Relaxed crystal structures

AgBiSn2Se4 (C2/m), relaxed in r2SCAN+rVV10:
{"group": "C2/m", "cell": {"a": 13.818, "b": 4.185, "c": 7.236, "beta": 100.01}, "sites": [["Ag", "2a", 0, 0, 0], ["Bi", "2d", 0, 0.5, 0.5], ["Sn", "4i", 0.7589, 0, 0.2459], ["Se", "4i", 0.3801, 0, 0.1227], ["Se", "4i", 0.1221, 0, 0.3708]]}

Ag3Bi3Sn2Se8 (C2/m), relaxed in r2SCAN+rVV10:
{"group": "C2/m", "cell": {"a": 14.402, "b": 8.3, "c": 8.224, "beta": 125.65}, "sites": [["Sn", "2a", 0, 0, 0], ["Ag", "2b", 0, 0.5, 0], ["Sn", "2c", 0, 0, 0.5], ["Bi", "2d", 0, 0.5, 0.5], ["Ag", "4e", 0.25, 0.25, 0], ["Bi", "4f", 0.25, 0.25, 0.5], ["Se", "4i", 0.2494, 0, 0.2408], ["Se", "4i", 0.2556, 0, 0.7627], ["Se", "8j", 0.9968, 0.2547, 0.2405]]}

AgBiSn2Se4 (R-3m), relaxed in r2SCAN+rVV10:
{"group": "R-3m", "cell": {"a": 4.173, "c": 41.205}, "sites": [["Ag", "3a", 0, 0, 0], ["Bi", "3b", 0, 0, 0.5], ["Sn", "6c", 0, 0, 0.2573], ["Se", "6c", 0, 0, 0.1251], ["Se", "6c", 0, 0, 0.3715]]}

LaAgSnSe3 (P3m1), relaxed in r2SCAN+rVV10:
{"group": "P3m1", "cell": {"a": 4.304, "c": 10.006}, "sites": [["Ag", "1a", 0, 0, 0], ["Se", "1b", "1/3", "2/3", 0.1672], ["Sn", "1c", "2/3", "1/3", 0.3138], ["Se", "1a", 0, 0, 0.5334], ["La", "1b", "1/3", "2/3", 0.7014], ["Se", "1c", "2/3", "1/3", 0.8664]]}

AgBiSnSe3 (C2/m), relaxed in r2SCAN+rVV10:
{"group": "C2/m", "cell": {"a": 21.395, "b": 4.173, "c": 7.242, "beta": 109.93}, "sites": [["Ag", "2a", 0, 0, 0], ["Ag", "2d", 0, 0.5, 0.5], ["Bi", "4i", 0.8388, 0, 0.1735], ["Sn", "4i", 0.6558, 0, 0.3236], ["Se", "4i", 0.4235, 0, 0.0894], ["Se", "4i", 0.2519, 0, 0.2452], ["Se", "4i", 0.0776, 0, 0.41]]}

AgBiSnSe3 (C2/m), relaxed in r2SCAN:
{"group": "C2/m", "cell": {"a": 21.597, "b": 4.191, "c": 7.289, "beta": 109.94}, "sites": [["Ag", "2a", 0, 0, 0], ["Ag", "2d", 0, 0.5, 0.5], ["Bi", "4i", 0.8383, 0, 0.1723], ["Sn", "4i", 0.6552, 0, 0.323], ["Se", "4i", 0.4228, 0, 0.0883], ["Se", "4i", 0.2524, 0, 0.2433], ["Se", "4i", 0.0783, 0, 0.411]]}
